Relaxed structures: I41md TaAs(001) on Pm-3m MgAg(100)

9 cells of TaAs(001) on 10 of MgAg(100), with [100] along [013]; the film is strained by +0.8% and +0.8% in the plane and −0.4% along its normal. The learned potential PET-MAD placed the film on the substrate, for up to three pairs of terminations. DFT then relaxed up to 6 Å on each side of the interface, with the rest of the substrate held and the rest of the film rigid, and the same atoms of each slab alone.

The interface (40 Ag, 36 As, 40 Mg and 36 Ta atoms), relaxed in r2SCAN+rVV10:
152
Lattice="3.2858 9.8574 0 -9.8574 3.2858 0 0 0 38.4" pbc="T T F"
Ag -4.931 1.643 7.609
Ag -1.645 1.643 7.609
Ag -8.216 4.929 7.609
Ag -4.931 4.929 7.609
Ag -1.645 4.929 7.609
Ag 1.641 4.929 7.609
Ag -4.931 8.215 7.609
Ag -1.645 8.215 7.609
Ag 1.641 8.215 7.609
Ag -4.931 11.501 7.609
Mg -6.573 3.285 9.154
Mg -3.287 3.285 9.154
Mg -0.001 3.285 9.154
Mg -6.573 6.571 9.154
Mg -3.287 6.571 9.154
Mg -0.001 6.571 9.154
Mg -6.573 9.857 9.154
Mg -3.287 9.857 9.154
Mg -0.001 9.857 9.154
Mg 3.285 9.857 9.154
Ag -4.93 1.644 10.819
Ag -1.645 1.644 10.819
Ag -8.216 4.93 10.819
Ag -4.93 4.93 10.819
Ag -1.645 4.93 10.819
Ag 1.641 4.93 10.819
Ag -4.93 8.215 10.819
Ag -1.645 8.215 10.819
Ag 1.641 8.215 10.819
Ag -4.93 11.501 10.819
Mg 0 0 12.435
Mg -6.572 3.286 12.435
Mg -3.286 3.286 12.435
Mg 0 3.286 12.435
Mg -6.572 6.572 12.435
Mg -3.286 6.572 12.435
Mg 0 6.572 12.435
Mg -6.572 9.857 12.435
Mg -3.286 9.857 12.435
Mg 0 9.857 12.435
Ag -4.929 1.643 14.078
Ag -1.643 1.643 14.078
Ag -8.214 4.929 14.078
Ag -4.929 4.929 14.078
Ag -1.643 4.929 14.078
Ag 1.643 4.929 14.078
Ag -4.929 8.214 14.078
Ag -1.643 8.214 14.078
Ag 1.643 8.214 14.078
Ag -4.929 11.5 14.078
Mg -6.69 3.425 15.727
Mg -6.502 9.707 15.743
Mg 0.002 0.189 15.819
Mg -3.323 3.342 15.778
Mg 0.058 3.283 15.826
Mg -3.308 6.546 15.791
Mg 0.057 6.648 15.79
Mg -3.314 9.655 15.774
Mg 0.038 9.881 15.761
Mg -6.524 6.548 16.019
Ag -1.848 11.551 17.032
Ag -1.531 4.979 17.189
Ag 1.962 8.18 17.221
Ag -4.945 11.467 17.207
Ag -8.12 8.391 17.652
Ag -8.514 5.123 17.875
Ag -5.447 4.485 17.963
Ag -2.134 2.47 18.176
Ag -4.419 7.41 18.205
Ag -0.114 9.692 18.499
Mg -1.584 7.313 18.587
Mg -3.024 9.784 18.83
Mg -0.732 0.475 19.307
Mg -5.885 9.653 19.288
Mg -0.067 4.046 19.428
Mg -3.226 5.049 19.449
Mg -6.706 6.457 19.438
Mg -7.514 2.995 19.464
Mg -4.471 2.166 19.576
Mg 1.129 7.27 19.567
Ta -4.349 7.428 21.221
Ta -8.765 5.213 21.333
Ta -0.025 9.593 21.288
Ta -2.191 3 21.359
Ta -5.481 4.163 21.38
Ta -1.088 6.288 21.393
Ta -7.717 8.509 21.386
Ta -6.53 11.754 21.442
Ta -3.341 10.729 21.475
As -1.107 0.816 22.221
As -3.292 5.228 22.242
As -6.558 6.348 22.228
As -2.199 8.503 22.189
As -5.489 9.531 22.244
As -4.383 1.94 22.275
As -7.667 3.083 22.284
As -0.017 4.09 22.26
As 1.08 7.429 22.282
Ta -2.731 1.392 24.214
Ta -6.029 2.49 24.226
Ta -9.331 3.577 24.214
Ta -1.652 4.675 24.214
Ta -4.939 5.766 24.204
Ta -8.21 6.868 24.207
Ta -0.574 7.956 24.21
Ta -3.825 9.061 24.203
Ta -7.118 10.146 24.215
As -0.549 2.487 25.163
As -3.837 3.581 25.166
As -7.13 4.68 25.165
As 0.54 5.77 25.163
As -2.751 6.865 25.16
As -6.02 7.957 25.163
As 1.628 9.054 25.165
As -1.644 10.151 25.163
As -4.933 11.244 25.164
Ta -1.101 0.842 27.101
Ta -4.386 1.937 27.101
Ta -7.672 3.032 27.101
Ta -0.005 4.128 27.101
Ta -3.291 5.223 27.101
Ta -6.577 6.318 27.101
Ta 1.09 7.413 27.101
Ta -2.196 8.509 27.101
Ta -5.482 9.604 27.101
As -2.195 3.032 28.072
As -5.481 4.127 28.072
As -8.767 5.223 28.072
As -1.1 6.318 28.072
As -4.386 7.413 28.072
As -7.672 8.508 28.072
As -0.005 9.604 28.072
As -3.29 10.699 28.072
As -6.576 11.794 28.072
Ta -0.554 2.475 30.072
Ta -3.84 3.571 30.072
Ta -7.125 4.666 30.072
Ta 0.542 5.761 30.072
Ta -2.744 6.856 30.072
Ta -6.03 7.952 30.072
Ta 1.637 9.047 30.072
Ta -1.649 10.142 30.072
Ta -4.935 11.237 30.072
As -2.746 1.381 31.022
As -6.032 2.476 31.022
As -9.318 3.571 31.022
As -1.651 4.667 31.022
As -4.937 5.762 31.022
As -8.222 6.857 31.022
As -0.555 7.952 31.022
As -3.841 9.048 31.022
As -7.127 10.143 31.022

The strained slab of I41md TaAs(001) alone (36 As and 36 Ta atoms), relaxed in r2SCAN+rVV10:
72
Lattice="3.2858 9.8574 0 -9.8574 3.2858 0 0 0 24" pbc="T T F"
As -0.097 4.324 6.521
As -6.385 6.468 6.489
As -2.332 8.345 6.642
Ta -8.577 5.529 7.722
Ta -1.132 6.32 7.798
Ta -4.349 7.327 7.851
Ta -7.864 8.094 7.96
Ta -3.362 10.438 8.016
Ta -5.639 4.718 8.227
Ta -6.53 11.748 8.268
As -1.271 0.793 8.355
As -4.488 2.152 8.491
As -7.603 3.111 8.472
As 0.992 7.392 8.607
As -5.63 9.371 8.571
Ta -0.91 9.36 8.58
As -3.161 5.141 8.658
Ta -0.915 3.33 8.832
Ta -9.38 3.6 10.432
Ta -8.236 6.843 10.385
Ta -2.743 1.46 10.495
Ta -3.791 9.154 10.457
Ta -6.049 2.52 10.569
Ta -4.886 5.792 10.595
Ta -7.15 10.19 10.592
Ta -0.524 7.883 10.742
Ta -1.676 4.814 10.841
As -0.56 2.54 11.512
As -7.135 4.725 11.486
As -2.795 7.006 11.548
As -6.051 7.961 11.495
As 1.632 9.125 11.547
As -1.624 10.166 11.51
As -4.94 11.281 11.531
As -3.876 3.598 11.573
As 0.632 5.705 11.552
Ta -1.099 0.876 13.492
Ta -4.385 1.971 13.492
Ta -7.671 3.067 13.492
Ta -0.004 4.162 13.492
Ta -3.29 5.257 13.492
Ta -6.576 6.352 13.492
Ta 1.091 7.448 13.492
Ta -2.195 8.543 13.492
Ta -5.48 9.638 13.492
As -2.194 3.066 14.463
As -5.48 4.162 14.463
As -8.765 5.257 14.463
As -1.099 6.352 14.463
As -4.384 7.447 14.463
As -7.67 8.543 14.463
As -0.003 9.638 14.463
As -3.289 10.733 14.463
As -6.575 11.828 14.463
Ta -0.552 2.51 16.463
Ta -3.838 3.605 16.463
Ta -7.124 4.7 16.463
Ta 0.543 5.795 16.463
Ta -2.743 6.891 16.463
Ta -6.029 7.986 16.463
Ta 1.638 9.081 16.463
Ta -1.648 10.176 16.463
Ta -4.934 11.272 16.463
As -2.745 1.415 17.413
As -6.031 2.51 17.413
As -9.316 3.606 17.413
As -1.65 4.701 17.413
As -4.935 5.796 17.413
As -8.221 6.891 17.413
As -0.554 7.987 17.413
As -3.84 9.082 17.413
As -7.126 10.177 17.413

The interface (40 Ag, 36 As, 40 Mg and 36 Ta atoms), relaxed in r2SCAN+rVV10:
152
Lattice="3.2858 9.8574 0 -9.8574 3.2858 0 0 0 38.4" pbc="T T F"
Mg -0.001 0 7.696
Mg -6.572 3.285 7.696
Mg -3.286 3.285 7.696
Mg -0.001 3.285 7.696
Mg -6.572 6.571 7.696
Mg -3.286 6.571 7.696
Mg -0.001 6.571 7.696
Mg -6.572 9.857 7.696
Mg -3.286 9.857 7.696
Mg -0.001 9.857 7.696
Ag -4.929 1.644 9.241
Ag -1.643 1.644 9.241
Ag -8.214 4.93 9.241
Ag -4.929 4.93 9.241
Ag -1.643 4.93 9.241
Ag 1.643 4.93 9.241
Ag -4.929 8.215 9.241
Ag -1.643 8.215 9.241
Ag 1.643 8.215 9.241
Ag -4.929 11.501 9.241
Mg 0 0 10.909
Mg -6.571 3.285 10.909
Mg -3.286 3.285 10.909
Mg 0 3.285 10.909
Mg -6.571 6.571 10.909
Mg -3.285 6.571 10.909
Mg 0 6.571 10.909
Mg -6.571 9.857 10.909
Mg -3.285 9.857 10.909
Mg 0 9.857 10.909
Ag -4.929 1.643 12.509
Ag -1.643 1.643 12.509
Ag -8.214 4.929 12.509
Ag -4.929 4.929 12.509
Ag -1.643 4.929 12.509
Ag 1.643 4.929 12.509
Ag -4.929 8.214 12.509
Ag -1.643 8.214 12.509
Ag 1.643 8.214 12.509
Ag -4.929 11.5 12.509
Mg 0 0 14.152
Mg -6.572 3.286 14.152
Mg -3.286 3.286 14.152
Mg 0 3.286 14.152
Mg -6.572 6.572 14.152
Mg -3.286 6.572 14.152
Mg 0 6.572 14.152
Mg -6.572 9.857 14.152
Mg -3.286 9.857 14.152
Mg 0 9.857 14.152
Ag -1.473 1.693 15.791
Ag -4.896 8.17 15.751
Ag -1.675 8.153 15.759
Ag 1.776 8.209 15.868
Ag -8.183 8.269 15.941
Ag -4.984 11.484 15.867
Ag -1.945 11.581 15.922
Ag -5.208 4.749 15.952
Ag -8.299 4.874 15.982
Ag -1.318 5.06 15.973
Mg -0.084 9.983 17.111
Mg -3.128 3.385 17.242
Mg -3.393 6.378 17.238
Mg -6.255 9.584 17.572
Mg -6.587 6.421 17.692
Mg 0.095 3.456 17.81
Mg -0.373 0.217 17.873
Mg -7.064 3.096 17.922
Mg 0.555 6.808 18.017
Ag -1.827 8.163 18.555
Ag -4.771 1.799 18.728
Ag -4.939 4.595 19.057
Ag -1.577 5.293 19.096
Mg -3.626 10.152 19.251
Ag -1.947 2.287 19.4
Ag -8.412 4.975 19.399
Ag -4.524 7.417 19.399
Ag -7.801 8.158 19.415
Ag 0.528 9.256 19.535
Ag -6.448 11.327 19.53
Ta -7.568 2.636 21.232
Ta -4.273 1.512 21.339
Ta 0.067 3.701 21.251
Ta -3.196 4.795 21.33
Ta -6.414 5.942 21.271
Ta 1.221 6.985 21.31
Ta -2.06 8.091 21.282
Ta -0.909 0.458 21.362
Ta -5.446 9.186 21.378
As -2.096 2.62 22.223
As -5.391 3.713 22.162
As -8.604 4.846 22.206
As -0.983 5.897 22.16
As -4.238 7.01 22.21
As -7.598 8.06 22.223
As 0.125 9.195 22.23
As -3.197 10.274 22.159
As -6.457 11.401 22.261
Ta -0.429 2.062 24.158
Ta -3.74 3.171 24.162
Ta -6.995 4.273 24.153
Ta 0.643 5.357 24.157
Ta -2.613 6.441 24.157
Ta -5.913 7.553 24.16
Ta 1.756 8.653 24.177
Ta -1.542 9.746 24.158
Ta -4.811 10.815 24.16
As -2.635 0.984 25.117
As -5.922 2.071 25.109
As -9.185 3.167 25.115
As -1.535 4.256 25.112
As -4.813 5.361 25.113
As -8.103 6.454 25.116
As -0.438 7.552 25.111
As -3.715 8.636 25.114
As -7.013 9.734 25.116
Ta -2.079 2.619 27.052
Ta -5.365 3.714 27.052
Ta -8.651 4.81 27.052
Ta -0.984 5.905 27.052
Ta -4.27 7 27.052
Ta -7.555 8.095 27.052
Ta 0.112 9.191 27.052
Ta -3.174 10.286 27.052
Ta -6.46 11.381 27.052
As -0.983 0.428 28.023
As -4.269 1.524 28.023
As -7.555 2.619 28.023
As 0.112 3.714 28.023
As -3.174 4.809 28.023
As -6.459 5.904 28.023
As 1.208 7 28.023
As -2.078 8.095 28.023
As -5.364 9.19 28.023
Ta -2.627 0.967 30.023
Ta -5.913 2.062 30.023
Ta -9.199 3.157 30.023
Ta -1.532 4.253 30.023
Ta -4.818 5.348 30.023
Ta -8.104 6.443 30.023
Ta -0.437 7.538 30.023
Ta -3.723 8.634 30.023
Ta -7.009 9.729 30.023
As -0.439 2.063 30.973
As -3.725 3.158 30.973
As -7.01 4.253 30.973
As 0.656 5.349 30.973
As -2.629 6.444 30.973
As -5.915 7.539 30.973
As 1.752 8.634 30.973
As -1.534 9.73 30.973
As -4.82 10.825 30.973
